Relaxed structures from a DFT study of these cases:
- bis(cyclopentadienyl)dimethylhafnium adsorbed on bare Pt(111)
- the reaction HfCp2Me2 → Hf(C5H5)Me2* + C5H5* (HfCp2Me2 = bis(cyclopentadienyl)dimethylhafnium) on bare Pt(111)
- the reaction HfCp2Me2 → C12H15Hf* + H* (by C-H scission; HfCp2Me2 = bis(cyclopentadienyl)dimethylhafnium) on bare Pt(111)
- the reaction HfCp2Me2 → Hf(C5H5)2Me* + Me* (HfCp2Me2 = bis(cyclopentadienyl)dimethylhafnium) on bare Pt(111)

They can include metastable forms and reference structures, such as a clean host or a free molecule. Learned potentials proposed many of the starting structures, and made any amorphous part.

A slab (C12H16HfPt64), relaxed in r2SCAN+rVV10 with the first 32 atoms held:
93
Lattice="11.1024 0 0 -5.5512 9.615 0 0 0 27.5" pbc="T T F"
Pt 0 1.602 6
Pt 2.776 1.602 6
Pt 5.551 1.602 6
Pt 8.327 1.602 6
Pt -1.388 4.006 6
Pt 1.388 4.006 6
Pt 4.163 4.006 6
Pt 6.939 4.006 6
Pt -2.776 6.41 6
Pt 0 6.41 6
Pt 2.776 6.41 6
Pt 5.551 6.41 6
Pt -4.163 8.814 6
Pt -1.388 8.814 6
Pt 1.388 8.814 6
Pt 4.163 8.814 6
Pt 1.388 0.801 8.266
Pt 4.163 0.801 8.266
Pt 6.939 0.801 8.266
Pt 9.715 0.801 8.266
Pt 0 3.205 8.266
Pt 2.776 3.205 8.266
Pt 5.551 3.205 8.266
Pt 8.327 3.205 8.266
Pt -1.388 5.609 8.266
Pt 1.388 5.609 8.266
Pt 4.163 5.609 8.266
Pt 6.939 5.609 8.266
Pt -2.776 8.012 8.266
Pt 0 8.012 8.266
Pt 2.776 8.012 8.266
Pt 5.551 8.012 8.266
Pt 0 0 10.511
Pt 5.546 0.002 10.507
Pt -1.387 2.405 10.507
Pt 1.383 2.401 10.504
Pt 4.159 2.402 10.511
Pt 6.937 2.402 10.512
Pt -0.005 4.823 10.538
Pt 2.775 4.805 10.508
Pt 5.55 4.81 10.511
Pt 8.323 4.807 10.513
Pt -4.161 7.212 10.508
Pt -1.375 7.201 10.548
Pt 1.375 7.203 10.531
Pt 4.163 7.215 10.503
Pt -2.778 9.609 10.506
Pt 2.777 9.613 10.503
Pt -0.006 1.596 12.8
Pt 2.77 1.601 12.797
Pt 5.545 1.604 12.8
Pt 8.321 1.6 12.798
Pt -1.404 3.982 12.789
Pt 1.391 3.984 12.775
Pt 4.164 4.002 12.797
Pt 6.93 4.002 12.798
Pt -2.805 6.409 12.795
Pt 2.8 6.412 12.777
Pt 5.547 6.41 12.801
Pt -4.172 8.815 12.8
Pt -1.408 8.832 12.791
Pt 1.391 8.833 12.769
Pt 4.163 8.814 12.797
Pt -0.019 6.408 12.918
C 0.162 6.413 14.957
H 1.278 6.548 14.97
H 2.284 4.21 15.278
H -0.167 5.442 15.338
H -0.396 7.274 15.342
H 3.088 8.554 15.376
H 0.565 9.393 15.63
C 2.267 4.449 16.338
C 2.537 8.616 16.309
C 1.195 9.058 16.446
H 4.155 5.59 16.587
H 0.344 3.565 17.017
C 3.253 5.188 17.028
Hf 1.247 6.626 17.101
C 1.248 4.109 17.253
C 3.021 8.294 17.594
H -1.411 7.234 17.811
H 4.013 7.936 17.821
C 0.847 8.99 17.81
H -1.158 5.509 18.101
C -0.701 6.498 18.203
H -0.107 9.251 18.237
C 2.85 5.285 18.388
C 1.61 4.616 18.524
C 1.971 8.498 18.524
H 3.397 5.77 19.18
H -0.604 6.698 19.275
H 1.033 4.524 19.43
H 2.022 8.332 19.59

A slab (C12H16HfPt64), relaxed in r2SCAN+rVV10 with the first 32 atoms held:
93
Lattice="11.1024 0 0 -5.5512 9.615 0 0 0 27.5" pbc="T T F"
Pt 0 1.602 6
Pt 2.776 1.602 6
Pt 5.551 1.602 6
Pt 8.327 1.602 6
Pt -1.388 4.006 6
Pt 1.388 4.006 6
Pt 4.163 4.006 6
Pt 6.939 4.006 6
Pt -2.776 6.41 6
Pt 0 6.41 6
Pt 2.776 6.41 6
Pt 5.551 6.41 6
Pt -4.163 8.814 6
Pt -1.388 8.814 6
Pt 1.388 8.814 6
Pt 4.163 8.814 6
Pt 1.388 0.801 8.266
Pt 4.163 0.801 8.266
Pt 6.939 0.801 8.266
Pt 9.715 0.801 8.266
Pt 0 3.205 8.266
Pt 2.776 3.205 8.266
Pt 5.551 3.205 8.266
Pt 8.327 3.205 8.266
Pt -1.388 5.609 8.266
Pt 1.388 5.609 8.266
Pt 4.163 5.609 8.266
Pt 6.939 5.609 8.266
Pt -2.776 8.012 8.266
Pt 0 8.012 8.266
Pt 2.776 8.012 8.266
Pt 5.551 8.012 8.266
Pt 2.78 0.009 10.478
Pt 11.085 0.01 10.486
Pt 5.582 0.055 10.531
Pt 8.308 0.059 10.541
Pt 1.385 2.41 10.481
Pt 9.654 2.391 10.541
Pt -0.004 4.793 10.49
Pt 2.804 4.791 10.506
Pt 8.294 4.753 10.531
Pt -1.369 7.2 10.458
Pt 1.398 7.222 10.49
Pt 4.157 7.21 10.481
Pt 6.932 7.203 10.478
Pt 4.218 2.395 10.554
Pt 5.586 4.765 10.554
Pt 6.927 2.411 10.891
Pt 0.006 1.606 12.748
Pt 2.75 1.615 12.741
Pt -2.735 6.443 12.68
Pt 5.527 6.426 12.742
Pt -4.174 8.82 12.749
Pt -1.396 8.762 12.68
Pt 4.164 8.807 12.749
Pt -1.33 4.01 12.766
Pt 1.4 4.002 12.791
Pt 4.149 4.015 12.813
Pt 0.033 6.391 12.782
Pt 2.786 6.401 12.792
Pt 1.413 8.762 12.766
Pt 5.498 1.525 13.191
Pt 8.313 1.61 13.2
Pt 6.98 4.091 13.191
H 9.914 0.686 14.865
H -2.561 5.364 14.916
H -0.375 9.151 14.915
C 4.916 0.599 14.977
C 7.491 5.057 14.977
H 3.849 0.707 15.164
H 6.864 5.928 15.164
C 9.025 1.199 15.254
H 3.097 3.08 15.356
H 4.432 5.392 15.356
Hf 6.247 2.803 15.461
H -1.244 3.228 15.676
H 2.136 9.077 15.676
C 8 0.462 15.947
H 5.434 0.877 15.919
C 9.149 2.456 15.946
H 7.508 4.471 15.919
C 3.866 3.359 16.065
C 4.574 4.586 16.065
C 7.508 1.239 16.993
C 8.231 2.493 16.992
C 4.329 2.593 17.158
C 5.47 4.569 17.158
H 3.977 1.612 17.436
H 6.143 5.364 17.437
H 6.818 0.907 17.755
C 5.328 3.334 17.825
H 8.174 3.256 17.755
H 5.873 3.019 18.701

A slab (C12H16HfPt64), relaxed in r2SCAN+rVV10 with the first 32 atoms held:
93
Lattice="11.1024 0 0 -5.5512 9.615 0 0 0 27.5" pbc="T T F"
Pt 0 1.602 6
Pt 2.776 1.602 6
Pt 5.551 1.602 6
Pt 8.327 1.602 6
Pt -1.388 4.006 6
Pt 1.388 4.006 6
Pt 4.163 4.006 6
Pt 6.939 4.006 6
Pt -2.776 6.41 6
Pt 0 6.41 6
Pt 2.776 6.41 6
Pt 5.551 6.41 6
Pt -4.163 8.814 6
Pt -1.388 8.814 6
Pt 1.388 8.814 6
Pt 4.163 8.814 6
Pt 1.388 0.801 8.266
Pt 4.163 0.801 8.266
Pt 6.939 0.801 8.266
Pt 9.715 0.801 8.266
Pt 0 3.205 8.266
Pt 2.776 3.205 8.266
Pt 5.551 3.205 8.266
Pt 8.327 3.205 8.266
Pt -1.388 5.609 8.266
Pt 1.388 5.609 8.266
Pt 4.163 5.609 8.266
Pt 6.939 5.609 8.266
Pt -2.776 8.012 8.266
Pt 0 8.012 8.266
Pt 2.776 8.012 8.266
Pt 5.551 8.012 8.266
Pt 5.566 0.003 10.477
Pt 1.344 2.358 10.531
Pt 4.149 2.388 10.488
Pt 6.975 2.372 10.512
Pt -2.765 4.789 10.481
Pt -0.001 4.79 10.487
Pt 2.771 4.801 10.485
Pt 5.549 4.805 10.473
Pt -4.165 7.237 10.536
Pt -1.382 7.211 10.483
Pt 1.4 7.232 10.49
Pt 4.165 7.252 10.524
Pt -2.816 9.599 10.536
Pt 8.389 0.024 10.632
Pt 9.728 2.353 10.564
Pt 5.559 9.567 10.748
Pt 6.916 4.016 12.731
Pt -2.745 6.362 12.727
Pt 2.759 6.366 12.731
Pt 5.57 6.361 12.74
Pt -1.335 8.817 12.726
Pt 2.796 1.612 12.773
Pt 5.547 1.602 12.765
Pt -1.36 3.991 12.773
Pt 1.39 3.986 12.762
Pt 4.157 3.991 12.779
Pt 0.008 6.395 12.761
Pt 1.394 8.824 12.769
Pt -0.032 1.617 13.007
Pt 8.282 1.67 13.057
Pt -4.093 8.803 13.133
Pt 4.18 8.754 13.158
H 3.034 7.091 14.693
C 7.944 2.258 15.007
C -3.336 8.363 15.026
H 7.836 3.343 15.078
H -3.278 7.273 15.106
C 3.725 7.867 15.107
H -2.34 8.794 15.148
H 2.782 2.251 15.216
H 0.419 3.518 15.249
Hf 0.202 0.349 15.331
H 7.026 1.787 15.365
H 5.496 6.567 15.534
H 8.794 1.954 15.617
H 2.265 9.464 15.627
C 4.884 7.406 15.839
C 1.975 2.066 15.916
C 0.727 2.738 15.933
C 3.174 8.948 15.888
H -3.871 8.625 15.974
C 1.993 1.158 16.999
C -0.027 2.225 17.01
C 5.03 8.18 16.983
C 3.966 9.154 17.007
H 2.815 0.51 17.265
H -1.016 2.549 17.296
C 0.761 1.25 17.673
H 9.318 0.24 17.801
H 5.764 8.027 17.762
H 0.476 0.69 18.55

A slab (C12H16HfPt64), relaxed in r2SCAN+rVV10 with the first 32 atoms held:
93
Lattice="11.1024 0 0 -5.5512 9.615 0 0 0 27.5" pbc="T T F"
Pt 0 1.602 6
Pt 2.776 1.602 6
Pt 5.551 1.602 6
Pt 8.327 1.602 6
Pt -1.388 4.006 6
Pt 1.388 4.006 6
Pt 4.163 4.006 6
Pt 6.939 4.006 6
Pt -2.776 6.41 6
Pt 0 6.41 6
Pt 2.776 6.41 6
Pt 5.551 6.41 6
Pt -4.163 8.814 6
Pt -1.388 8.814 6
Pt 1.388 8.814 6
Pt 4.163 8.814 6
Pt 1.388 0.801 8.266
Pt 4.163 0.801 8.266
Pt 6.939 0.801 8.266
Pt 9.715 0.801 8.266
Pt 0 3.205 8.266
Pt 2.776 3.205 8.266
Pt 5.551 3.205 8.266
Pt 8.327 3.205 8.266
Pt -1.388 5.609 8.266
Pt 1.388 5.609 8.266
Pt 4.163 5.609 8.266
Pt 6.939 5.609 8.266
Pt -2.776 8.012 8.266
Pt 0 8.012 8.266
Pt 2.776 8.012 8.266
Pt 5.551 8.012 8.266
Pt 0 -0.001 10.513
Pt 5.551 0.002 10.513
Pt -1.384 2.401 10.503
Pt 1.385 2.401 10.503
Pt 4.162 2.405 10.511
Pt 6.941 2.404 10.51
Pt -2.777 4.81 10.508
Pt -0.001 4.823 10.529
Pt 2.779 4.81 10.507
Pt 5.551 4.812 10.51
Pt -4.162 7.216 10.506
Pt -1.373 7.207 10.542
Pt 1.373 7.206 10.545
Pt 4.161 7.216 10.506
Pt -2.775 9.611 10.508
Pt 2.776 9.611 10.507
Pt 0 1.6 12.804
Pt 2.776 1.605 12.798
Pt 5.552 1.611 12.797
Pt 8.327 1.604 12.798
Pt -1.399 3.983 12.772
Pt 1.4 3.988 12.766
Pt 4.168 4.008 12.798
Pt 6.934 4.008 12.794
Pt -2.799 6.418 12.783
Pt 2.801 6.416 12.788
Pt 5.552 6.415 12.799
Pt -4.167 8.82 12.804
Pt -1.401 8.838 12.792
Pt 1.402 8.838 12.792
Pt 4.168 8.819 12.801
Pt 0.003 6.426 12.914
H -0.187 5.148 14.977
C -0.026 6.259 14.953
H -2.677 4.689 15.274
H 0.953 6.575 15.332
H -0.875 6.834 15.334
H 1.235 2.821 15.464
H 2.712 5.044 15.563
C -2.452 4.698 16.337
C 1.465 3.383 16.363
C 2.248 4.566 16.418
H 9.286 2.604 16.697
H -2.839 6.811 16.905
C -1.989 3.597 17.087
Hf -0.096 5.187 17.107
C -2.538 5.815 17.197
C 1.066 3.067 17.679
C 2.312 4.988 17.761
H 1.173 7.61 17.797
H 0.466 2.217 17.967
H 2.827 5.86 18.13
H -0.559 7.81 18.074
C 0.278 7.115 18.187
C -1.805 4.032 18.429
C 1.564 4.071 18.544
C -2.15 5.403 18.493
H -1.478 3.421 19.257
H 0.44 6.98 19.262
H -2.105 6.028 19.371
H 1.42 4.12 19.614

A slab (C12H16HfPt64), relaxed in r2SCAN+rVV10 with the first 32 atoms held:
93
Lattice="11.1024 0 0 -5.5512 9.615 0 0 0 27.5" pbc="T T F"
Pt 0 1.602 6
Pt 2.776 1.602 6
Pt 5.551 1.602 6
Pt 8.327 1.602 6
Pt -1.388 4.006 6
Pt 1.388 4.006 6
Pt 4.163 4.006 6
Pt 6.939 4.006 6
Pt -2.776 6.41 6
Pt 0 6.41 6
Pt 2.776 6.41 6
Pt 5.551 6.41 6
Pt -4.163 8.814 6
Pt -1.388 8.814 6
Pt 1.388 8.814 6
Pt 4.163 8.814 6
Pt 1.388 0.801 8.266
Pt 4.163 0.801 8.266
Pt 6.939 0.801 8.266
Pt 9.715 0.801 8.266
Pt 0 3.205 8.266
Pt 2.776 3.205 8.266
Pt 5.551 3.205 8.266
Pt 8.327 3.205 8.266
Pt -1.388 5.609 8.266
Pt 1.388 5.609 8.266
Pt 4.163 5.609 8.266
Pt 6.939 5.609 8.266
Pt -2.776 8.012 8.266
Pt 0 8.012 8.266
Pt 2.776 8.012 8.266
Pt 5.551 8.012 8.266
Pt 2.772 0.027 10.542
Pt 8.321 0.02 10.491
Pt 5.549 0.054 10.543
Pt 1.416 2.392 10.541
Pt 9.694 2.406 10.49
Pt 0.003 4.806 10.481
Pt 2.801 4.793 10.507
Pt 8.3 4.791 10.515
Pt -1.384 7.231 10.489
Pt 1.388 7.222 10.49
Pt 4.168 7.202 10.495
Pt 6.941 7.204 10.484
Pt 5.546 9.613 10.488
Pt 6.887 2.417 10.581
Pt 5.558 4.77 10.558
Pt 4.128 2.367 10.665
Pt -0.044 1.611 12.726
Pt -4.185 8.771 12.738
Pt 8.29 1.601 12.795
Pt -1.359 4.021 12.752
Pt 1.371 4.022 12.759
Pt 4.167 4.016 12.841
Pt -2.761 6.421 12.755
Pt 0.01 6.425 12.77
Pt 2.777 6.418 12.768
Pt 5.545 6.412 12.773
Pt -1.387 8.808 12.766
Pt 1.392 8.829 12.754
Pt 4.146 8.819 12.772
Pt 7.004 4.026 13.013
Pt 5.552 1.659 13.106
Pt 2.757 1.58 13.168
H 0.087 8.576 14.816
H 1.549 0.124 15.03
C 1.906 1.159 15.025
C 7.485 4.184 15.004
H 4.696 5.138 15.042
H 8.561 4.327 15.127
H 2.128 4.384 15.123
H 1.068 1.839 15.184
H 6.957 5.046 15.414
Hf 4.29 1.949 15.544
H 7.191 3.258 15.5
C -0.124 9.193 15.68
C 2.889 4.121 15.849
C 4.248 4.492 15.787
H 7.284 0.785 15.863
H 2.451 1.189 16.011
C 6.305 0.533 16.248
H -2.148 8.515 16.25
C -1.292 9.145 16.451
C 4.897 3.959 16.932
C 2.69 3.387 17.042
H 5.931 4.105 17.199
C 5.692 1.034 17.414
H 1.751 2.977 17.382
C 4.409 0.439 17.529
C 3.916 3.324 17.724
H 6.127 1.748 18.096
H 3.699 0.594 18.326
H 4.083 2.853 18.679

A slab (C12H16HfPt64), relaxed in r2SCAN+rVV10 with the first 32 atoms held:
93
Lattice="11.1024 0 0 -5.5512 9.615 0 0 0 27.5" pbc="T T F"
Pt 0 1.602 6
Pt 2.776 1.602 6
Pt 5.551 1.602 6
Pt 8.327 1.602 6
Pt -1.388 4.006 6
Pt 1.388 4.006 6
Pt 4.163 4.006 6
Pt 6.939 4.006 6
Pt -2.776 6.41 6
Pt 0 6.41 6
Pt 2.776 6.41 6
Pt 5.551 6.41 6
Pt -4.163 8.814 6
Pt -1.388 8.814 6
Pt 1.388 8.814 6
Pt 4.163 8.814 6
Pt 1.388 0.801 8.266
Pt 4.163 0.801 8.266
Pt 6.939 0.801 8.266
Pt 9.715 0.801 8.266
Pt 0 3.205 8.266
Pt 2.776 3.205 8.266
Pt 5.551 3.205 8.266
Pt 8.327 3.205 8.266
Pt -1.388 5.609 8.266
Pt 1.388 5.609 8.266
Pt 4.163 5.609 8.266
Pt 6.939 5.609 8.266
Pt -2.776 8.012 8.266
Pt 0 8.012 8.266
Pt 2.776 8.012 8.266
Pt 5.551 8.012 8.266
Pt 0.004 0.006 10.507
Pt 2.783 0.001 10.508
Pt 1.388 2.404 10.506
Pt 4.171 2.394 10.522
Pt 6.93 2.4 10.538
Pt 9.713 2.403 10.505
Pt -2.768 4.808 10.507
Pt 0 4.806 10.506
Pt 2.77 4.804 10.492
Pt 5.555 4.809 10.509
Pt -4.156 7.215 10.512
Pt -1.382 7.216 10.508
Pt 1.384 7.222 10.521
Pt 4.168 7.213 10.509
Pt 2.769 9.608 10.539
Pt 5.571 0.011 10.577
Pt 0.004 1.607 12.808
Pt 2.752 1.604 12.789
Pt 8.354 1.617 12.793
Pt -1.382 4.006 12.808
Pt 1.385 4.004 12.799
Pt 4.152 4.035 12.774
Pt 6.961 4.036 12.79
Pt -2.77 6.412 12.805
Pt -0.011 6.387 12.789
Pt 2.796 6.384 12.773
Pt 5.565 6.417 12.799
Pt -4.157 8.815 12.806
Pt -1.405 8.803 12.794
Pt 4.202 8.817 12.79
Pt 5.533 1.652 12.894
Pt 1.423 8.771 12.891
C 5.462 1.8 14.968
C 1.497 8.621 14.966
H 6.546 1.842 15.142
H 0.408 8.613 15.118
H 4.863 0.896 15.151
H 2.121 9.502 15.162
H 4.955 2.702 15.305
H 1.963 7.696 15.301
H 9.026 1.548 15.723
H -2.271 9.217 15.767
H -0.734 7.138 16.383
C 8.517 1.465 16.679
C -1.689 9.116 16.678
Hf 6.237 0.389 16.823
H 7.384 3.374 16.771
C -0.88 8.01 17.007
C 7.651 2.435 17.235
H 3.631 9.093 17.444
C 8.592 0.371 17.584
C 3.953 0.447 17.737
H 3.429 1.39 17.788
C -0.278 8.258 18.264
C 7.186 1.95 18.478
C 7.783 0.68 18.703
C -0.75 9.514 18.731
H 0.388 7.59 18.791
H 6.511 2.465 19.146
H 7.638 0.056 19.571
H 5.05 0.358 19.675

A slab (C12H16HfPt64), relaxed in r2SCAN+rVV10 with the first 32 atoms held:
93
Lattice="11.1024 0 0 -5.5512 9.615 0 0 0 27.5" pbc="T T F"
Pt 0 1.602 6
Pt 2.776 1.602 6
Pt 5.551 1.602 6
Pt 8.327 1.602 6
Pt -1.388 4.006 6
Pt 1.388 4.006 6
Pt 4.163 4.006 6
Pt 6.939 4.006 6
Pt -2.776 6.41 6
Pt 0 6.41 6
Pt 2.776 6.41 6
Pt 5.551 6.41 6
Pt -4.163 8.814 6
Pt -1.388 8.814 6
Pt 1.388 8.814 6
Pt 4.163 8.814 6
Pt 1.388 0.801 8.266
Pt 4.163 0.801 8.266
Pt 6.939 0.801 8.266
Pt 9.715 0.801 8.266
Pt 0 3.205 8.266
Pt 2.776 3.205 8.266
Pt 5.551 3.205 8.266
Pt 8.327 3.205 8.266
Pt -1.388 5.609 8.266
Pt 1.388 5.609 8.266
Pt 4.163 5.609 8.266
Pt 6.939 5.609 8.266
Pt -2.776 8.012 8.266
Pt 0 8.012 8.266
Pt 2.776 8.012 8.266
Pt 5.551 8.012 8.266
Pt 2.781 0.006 10.495
Pt 8.315 0.048 10.538
Pt 11.094 0.007 10.51
Pt 5.584 0.056 10.528
Pt 1.386 2.403 10.498
Pt 9.68 2.384 10.546
Pt 8.295 4.749 10.527
Pt 0 4.793 10.487
Pt 2.803 4.793 10.503
Pt 5.577 4.775 10.546
Pt -4.164 7.213 10.488
Pt -1.37 7.198 10.462
Pt 1.401 7.216 10.489
Pt 4.161 7.211 10.484
Pt 4.196 2.392 10.557
Pt 6.902 2.425 10.819
Pt -2.723 6.41 12.687
Pt 5.535 6.407 12.743
Pt -1.35 8.751 12.683
Pt 0.006 1.619 12.816
Pt 2.798 1.636 12.771
Pt -1.326 4.009 12.76
Pt 1.415 4.026 12.791
Pt 4.165 4.013 12.821
Pt 0.043 6.383 12.786
Pt 2.796 6.389 12.8
Pt -4.154 8.759 12.796
Pt 1.422 8.752 12.763
Pt 4.166 8.77 12.775
Pt 8.402 1.551 13.034
Pt 5.556 1.549 13.196
Pt 6.973 4.025 13.19
H 1.404 0.749 13.671
H -2.716 5.511 14.873
H -0.519 9.178 14.875
C 4.88 0.649 14.961
C 8.473 1.527 15.012
C 7.38 5.075 14.954
H 3.828 0.848 15.15
H 6.662 5.873 15.134
H 3.174 3.005 15.518
H -1.631 3.451 15.499
H 4.469 5.317 15.508
H 1.786 9.305 15.528
Hf 6.388 2.72 15.659
C 8.888 2.607 15.839
C 7.765 0.627 15.855
H 5.413 0.835 15.917
H 7.495 4.529 15.915
C 3.945 3.288 16.221
C 4.633 4.515 16.215
C 8.377 2.414 17.145
C 7.678 1.181 17.155
C 4.447 2.51 17.297
C 5.561 4.5 17.289
H 4.108 1.526 17.58
H 6.224 5.306 17.566
H 7.204 0.723 18.011
H 8.532 3.066 17.992
C 5.436 3.266 17.96
H 5.998 2.956 18.827

A slab (C12H16HfPt64), relaxed in r2SCAN+rVV10 with the first 32 atoms held:
93
Lattice="11.1024 0 0 -5.5512 9.615 0 0 0 27.5" pbc="T T F"
Pt 0 1.602 6
Pt 2.776 1.602 6
Pt 5.551 1.602 6
Pt 8.327 1.602 6
Pt -1.388 4.006 6
Pt 1.388 4.006 6
Pt 4.163 4.006 6
Pt 6.939 4.006 6
Pt -2.776 6.41 6
Pt 0 6.41 6
Pt 2.776 6.41 6
Pt 5.551 6.41 6
Pt -4.163 8.814 6
Pt -1.388 8.814 6
Pt 1.388 8.814 6
Pt 4.163 8.814 6
Pt 1.388 0.801 8.266
Pt 4.163 0.801 8.266
Pt 6.939 0.801 8.266
Pt 9.715 0.801 8.266
Pt 0 3.205 8.266
Pt 2.776 3.205 8.266
Pt 5.551 3.205 8.266
Pt 8.327 3.205 8.266
Pt -1.388 5.609 8.266
Pt 1.388 5.609 8.266
Pt 4.163 5.609 8.266
Pt 6.939 5.609 8.266
Pt -2.776 8.012 8.266
Pt 0 8.012 8.266
Pt 2.776 8.012 8.266
Pt 5.551 8.012 8.266
Pt 0.023 0.001 10.474
Pt 1.389 2.407 10.475
Pt 4.2 2.38 10.503
Pt 9.682 2.4 10.539
Pt -2.755 4.804 10.533
Pt -0.05 4.796 10.547
Pt 2.737 4.806 10.454
Pt 5.571 4.805 10.474
Pt -4.136 7.212 10.497
Pt -1.368 7.245 10.53
Pt 4.16 7.211 10.477
Pt 1.37 7.255 10.525
Pt -2.723 9.606 10.514
Pt 8.316 0.028 10.578
Pt 6.943 2.382 10.618
Pt 5.607 0.022 10.714
Pt 0.02 1.596 12.742
Pt 2.719 1.613 12.733
Pt 4.11 4.087 12.673
Pt 2.766 6.359 12.711
Pt 4.249 8.811 12.711
Pt 1.348 3.999 12.79
Pt 6.94 4.074 12.774
Pt -2.754 6.44 12.807
Pt -0.021 6.374 12.794
Pt 5.576 6.435 12.762
Pt -4.121 8.816 12.788
Pt -1.356 8.832 12.929
Pt 8.345 1.566 13.034
Pt 5.461 1.74 13.04
Pt -1.452 3.96 13.007
Pt 1.474 8.738 13.071
C 4.852 2.52 14.907
H 5.176 3.563 14.941
H 3.373 8.263 14.869
H 3.772 2.463 15.039
C -1.785 3.308 15.009
C 2.28 8.275 14.961
C 8.883 1.865 15.059
Hf 5.941 0.297 15.21
H 9.686 1.141 15.204
H -0.746 3.494 15.308
H 1.949 7.302 15.32
H -2.482 8.529 15.422
C 8.284 4.033 15.756
H 2.183 9.002 15.804
H 5.311 2.161 15.859
H -2.84 5.111 15.863
H -0.394 6.924 15.886
C 7.719 1.756 16.015
C -1.664 8.737 16.101
C 7.441 3.162 16.362
C -0.564 7.881 16.362
C 4.041 0.28 16.889
H 3.363 1.119 16.913
H 7.993 1.169 16.905
H 6.651 3.469 17.04
C 0.258 8.512 17.323
C 5.243 0.156 17.634
H 1.174 8.114 17.734
H 5.637 0.875 18.337
